Relaxed structures: P63/mmc VP(10-10) on R-3m CaCN2(11-20)

6 cells of VP(10-10) on 4 of CaCN2(11-20), with [1-210] along [2-201]; the film is strained by +4.5% and +3.1% in the plane and −3.5% along its normal. The learned potential PET-MAD placed the film on the substrate, for up to three pairs of terminations. DFT then relaxed up to 6 Å on each side of the interface, with the rest of the substrate held and the rest of the film rigid, and the same atoms of each slab alone.

The interface (40 C, 40 Ca, 80 N, 60 P and 60 V atoms), relaxed in r2SCAN+rVV10:
280
Lattice="2.8791 5.8386 0 -18.6365 5.8386 0 0 0 44.8" pbc="T T F"
N -1.634 0.66 7.029
N -11.587 5.188 7.05
N -6.208 5.188 7.05
N -0.829 5.188 7.05
C -15.93 5.844 7.023
C -10.551 5.844 7.023
C -5.172 5.844 7.023
C 0.207 5.844 7.023
N -14.892 6.498 7.029
N -9.513 6.499 7.029
N -4.134 6.498 7.029
N -14.087 11.026 7.05
Ca -6.617 2.926 7.17
Ca -1.239 2.926 7.17
Ca -14.496 8.764 7.17
Ca -9.117 8.764 7.17
Ca -18.626 5.842 8.735
Ca -13.247 5.842 8.735
Ca -7.868 5.842 8.735
Ca -2.489 5.842 8.735
N -5.05 2.423 8.864
N 0.329 2.423 8.864
C -9.313 2.923 8.866
C -3.934 2.923 8.866
N -8.197 3.424 8.852
N -2.818 3.424 8.852
N -12.929 8.261 8.864
N -7.55 8.261 8.864
C -17.191 8.762 8.866
C -11.813 8.762 8.866
N -16.075 9.262 8.852
N -10.696 9.262 8.852
Ca -6.625 2.921 10.707
Ca -1.246 2.921 10.707
N -17.077 5.362 10.661
N -11.698 5.362 10.661
N -6.319 5.362 10.661
N -0.94 5.362 10.661
C -15.946 5.84 10.652
C -10.567 5.84 10.652
C -5.188 5.84 10.652
C 0.191 5.84 10.652
N -14.815 6.319 10.65
N -9.436 6.319 10.65
N -4.057 6.319 10.65
N 1.322 6.319 10.65
Ca -14.504 8.759 10.707
Ca -9.125 8.759 10.707
Ca 0 0 12.516
N -5.07 2.435 12.516
N 0.309 2.435 12.516
C -9.318 2.919 12.516
C -3.939 2.919 12.516
C 1.439 2.919 12.516
N -8.187 3.404 12.516
N -2.809 3.404 12.516
Ca -13.258 5.839 12.516
Ca -7.879 5.839 12.516
Ca -2.5 5.839 12.516
N -12.949 8.274 12.516
N -7.57 8.274 12.516
C -11.818 8.758 12.516
N -16.066 9.242 12.516
N -10.687 9.242 12.516
Ca -6.629 2.919 14.35
Ca -1.25 2.919 14.35
N -17.078 5.354 14.35
N -11.699 5.354 14.35
N -6.32 5.354 14.35
N -0.941 5.354 14.35
C -15.947 5.839 14.35
C -10.568 5.839 14.35
C -5.189 5.839 14.35
C 0.19 5.839 14.35
N -14.816 6.323 14.35
N -9.437 6.323 14.35
N -4.058 6.323 14.35
N 1.32 6.323 14.35
Ca -14.508 8.758 14.35
Ca -9.129 8.758 14.35
Ca 0 0 16.183
N -5.07 2.435 16.183
N 0.309 2.435 16.183
C -9.318 2.919 16.183
C -3.939 2.919 16.183
C 1.439 2.919 16.183
N -8.187 3.404 16.183
N -2.809 3.404 16.183
Ca -13.258 5.839 16.183
Ca -7.879 5.839 16.183
Ca -2.5 5.839 16.183
N -12.949 8.274 16.183
N -7.57 8.274 16.183
C -11.818 8.758 16.183
N -16.066 9.242 16.183
N -10.687 9.242 16.183
Ca -6.629 2.919 18.017
Ca -1.25 2.919 18.017
N -17.078 5.354 18.017
N -11.699 5.354 18.017
N -6.32 5.354 18.017
N -0.941 5.354 18.017
C -15.947 5.839 18.017
C -10.568 5.839 18.017
C -5.189 5.839 18.017
C 0.19 5.839 18.017
N -14.816 6.323 18.017
N -9.437 6.323 18.017
N -4.058 6.323 18.017
N 1.32 6.323 18.017
Ca -14.508 8.758 18.017
Ca -9.129 8.758 18.017
Ca -0.004 0.008 19.823
N 0.258 2.465 19.818
C 1.392 2.94 19.788
N -2.893 3.434 19.77
Ca -13.259 5.829 19.822
N -7.49 8.249 19.783
N -12.911 8.265 19.762
C -11.78 8.737 19.787
N -10.645 9.21 19.806
N -16.114 9.252 19.752
C -9.257 2.907 19.875
C -4.004 2.935 19.866
Ca -7.86 5.846 19.873
Ca -2.524 5.835 19.872
N -5.127 2.433 19.963
N -8.133 3.408 19.967
N -11.55 5.403 21.567
C -15.961 5.835 21.629
N -14.839 6.332 21.617
N 1.156 6.271 21.556
Ca -14.522 8.753 21.6
N -14.204 11.176 21.636
Ca -6.623 2.927 21.729
Ca -1.358 2.868 21.65
C 0.034 5.798 21.676
C -10.427 5.876 21.681
Ca -9.044 8.808 21.654
N -6.293 5.302 21.823
N -1.1 5.332 21.797
C -5.192 5.848 21.827
N -9.293 6.343 21.796
N -4.091 6.394 21.823
N 0.298 2.152 23.09
C 1.354 2.772 23.098
N -12.831 8.258 23.146
C -11.786 8.891 23.088
N -16.236 9.24 23.132
N -10.736 9.517 23.055
N -3.12 3.372 23.264
Ca 2.726 5.714 23.316
Ca -13.14 5.947 23.309
N -7.297 8.328 23.298
Ca -2.608 5.663 23.648
Ca -7.781 6.027 23.648
C -3.765 2.588 23.921
C -9.516 3.274 23.939
N -4.447 1.788 24.584
N -8.821 4.074 24.588
P -5.841 4.522 25.644
P -4.528 7.194 25.643
P 1.257 4.437 25.825
P -11.616 7.286 25.827
P -0.156 1.464 25.87
P -13.081 4.42 25.87
V -5.243 2.232 26.442
V -8.003 3.644 26.44
V -0.798 3.653 26.718
V -10.981 5.183 26.736
V 0.619 6.539 26.737
V -9.563 8.068 26.722
V -3.833 5.152 26.766
V -13.706 6.534 26.788
V -6.533 6.566 26.768
V -16.728 8.093 26.758
V -12.267 9.467 26.757
V -15.29 11.033 26.783
P -8.746 5.857 27.348
P -1.618 5.861 27.346
P -3.054 2.947 27.35
P -15.938 5.861 27.362
P -14.498 8.783 27.357
P -7.309 8.773 27.353
P -6.621 2.94 28.32
P 0.535 2.953 28.446
P -5.182 5.86 28.45
P -10.896 8.769 28.447
P -12.335 5.853 28.472
P 1.975 5.869 28.471
V -1.639 2.23 29.244
V -4.47 3.643 29.218
V -11.602 3.653 29.246
V -14.523 5.143 29.248
V -7.346 5.115 29.221
V -0.2 5.152 29.241
V -17.354 6.58 29.248
V -10.161 6.569 29.242
V -3.016 6.606 29.22
V -5.892 8.077 29.219
V -13.087 8.064 29.25
V -15.912 9.497 29.251
P -3.774 1.489 30.057
P -9.467 4.394 30.058
P -2.329 4.408 30.064
P -15.214 7.317 30.067
P -8.032 7.313 30.065
P -13.785 10.245 30.067
P -0.169 1.481 30.993
P -13.073 4.401 30.993
P -5.901 4.401 30.993
P 1.271 4.401 30.993
P -11.633 7.32 30.993
P -4.462 7.32 30.993
V -2.322 0.753 31.837
V -5.186 2.212 31.837
V -8.054 3.672 31.837
V -0.882 3.672 31.837
V -10.919 5.131 31.837
V -3.747 5.131 31.837
V -13.787 6.591 31.837
V -6.615 6.591 31.837
V -16.651 8.051 31.837
V -9.479 8.051 31.837
V -12.347 9.511 31.837
V -15.211 10.97 31.837
P -3.035 2.942 32.682
P -15.939 5.861 32.682
P -8.767 5.861 32.682
P -1.595 5.861 32.682
P -14.499 8.781 32.682
P -7.327 8.781 32.682
P -6.619 2.941 33.608
P 0.553 2.941 33.608
P -12.351 5.86 33.608
P -5.179 5.86 33.608
P 1.992 5.86 33.608
P -10.912 8.78 33.608
V -1.572 2.196 34.434
V -11.667 3.687 34.434
V -4.495 3.687 34.434
V -14.476 5.116 34.434
V -7.304 5.116 34.434
V -0.133 5.115 34.434
V -17.399 6.606 34.434
V -10.228 6.606 34.434
V -3.056 6.606 34.434
V -13.037 8.035 34.434
V -5.865 8.035 34.434
V -15.96 9.525 34.434
P -3.752 1.481 35.196
P -9.484 4.4 35.196
P -2.312 4.4 35.196
P -15.216 7.319 35.196
P -8.044 7.319 35.196
P -13.777 10.239 35.196
P -0.166 1.483 36.365
P -13.07 4.403 36.365
P -5.898 4.403 36.365
P 1.274 4.403 36.365
P -11.631 7.322 36.365
P -4.459 7.322 36.365
V -2.438 0.815 36.932
V -5.065 2.148 36.93
V -8.171 3.734 36.932
V -0.999 3.734 36.932
V -10.797 5.067 36.93
V -3.625 5.067 36.93
V -13.903 6.654 36.932
V -6.731 6.654 36.932
V -16.53 7.987 36.93
V -9.358 7.987 36.93
V -12.464 9.573 36.932
V -15.09 10.906 36.93
P -3.033 2.943 37.914
P -15.937 5.862 37.914
P -8.765 5.862 37.914
P -1.593 5.862 37.914
P -14.498 8.781 37.914
P -7.326 8.781 37.914

The strained slab of P63/mmc VP(10-10) alone (60 P and 60 V atoms), relaxed in r2SCAN+rVV10:
120
Lattice="2.8791 5.8386 0 -18.6365 5.8386 0 0 0 25.6" pbc="T T F"
P -0.182 1.472 6.747
P -13.086 4.391 6.747
P -5.915 4.391 6.747
P 1.257 4.391 6.747
P -11.647 7.31 6.747
P -4.475 7.31 6.747
V -5.29 2.248 7.691
V -7.979 3.614 7.691
V -0.807 3.614 7.691
V -11.022 5.167 7.691
V -3.85 5.167 7.691
V -13.711 6.534 7.691
V -6.539 6.533 7.691
V 0.633 6.533 7.691
V -16.755 8.087 7.691
V -9.583 8.087 7.691
V -12.272 9.452 7.691
V -15.315 11.006 7.691
P -3.048 2.931 8.308
P -15.953 5.85 8.308
P -8.781 5.851 8.308
P -1.609 5.851 8.308
P -14.513 8.77 8.308
P -7.341 8.77 8.308
P -6.634 2.931 9.403
P 0.537 2.931 9.403
P -12.367 5.851 9.403
P -5.195 5.851 9.403
P 1.977 5.851 9.403
P -10.927 8.77 9.403
V -1.642 2.216 10.204
V -11.627 3.647 10.203
V -4.455 3.647 10.203
V -14.546 5.135 10.204
V -7.374 5.135 10.204
V -0.202 5.135 10.204
V -17.359 6.566 10.203
V -10.187 6.566 10.203
V -3.016 6.566 10.203
V -13.106 8.054 10.204
V -5.934 8.054 10.204
V -15.92 9.485 10.203
P -3.768 1.472 11.027
P -9.5 4.391 11.027
P -2.328 4.391 11.027
P -15.233 7.31 11.027
P -8.061 7.31 11.027
P -13.793 10.229 11.027
P -0.183 1.471 11.956
P -13.087 4.39 11.956
P -5.915 4.39 11.956
P 1.257 4.39 11.956
P -11.647 7.31 11.956
P -4.475 7.31 11.956
V -2.336 0.742 12.8
V -5.2 2.202 12.8
V -8.068 3.662 12.8
V -0.896 3.662 12.8
V -10.933 5.121 12.8
V -3.761 5.121 12.8
V -13.8 6.581 12.8
V -6.629 6.581 12.8
V -16.665 8.04 12.8
V -9.493 8.04 12.8
V -12.361 9.5 12.8
V -15.225 10.96 12.8
P -3.048 2.932 13.645
P -15.953 5.851 13.645
P -8.781 5.851 13.645
P -1.609 5.851 13.645
P -14.513 8.77 13.645
P -7.341 8.77 13.645
P -6.633 2.931 14.571
P 0.539 2.931 14.571
P -12.365 5.85 14.571
P 1.979 5.85 14.571
P -5.193 5.85 14.571
P -10.926 8.769 14.571
V -1.586 2.186 15.397
V -11.681 3.676 15.397
V -4.509 3.676 15.397
V -14.49 5.105 15.397
V -7.318 5.105 15.397
V -0.146 5.105 15.397
V -17.413 6.596 15.397
V -10.242 6.596 15.397
V -3.07 6.596 15.397
V -13.05 8.024 15.397
V -5.879 8.024 15.397
V -15.974 9.515 15.397
P -3.766 1.47 16.159
P -9.498 4.39 16.159
P -2.326 4.39 16.159
P -15.23 7.309 16.159
P -8.058 7.309 16.159
P -13.791 10.228 16.159
P -0.18 1.473 17.328
P -13.084 4.392 17.328
P -5.912 4.392 17.328
P 1.26 4.392 17.328
P -11.645 7.312 17.328
P -4.473 7.312 17.328
V -2.452 0.805 17.895
V -5.079 2.138 17.893
V -8.184 3.724 17.895
V -1.013 3.724 17.895
V -10.811 5.057 17.893
V -3.639 5.057 17.893
V -13.917 6.643 17.895
V -6.745 6.643 17.895
V -16.543 7.976 17.893
V -9.372 7.976 17.893
V -12.477 9.563 17.895
V -15.104 10.896 17.893
P -3.047 2.932 18.877
P -15.951 5.852 18.877
P -8.779 5.852 18.877
P -1.607 5.852 18.877
P -14.511 8.771 18.877
P -7.34 8.771 18.877
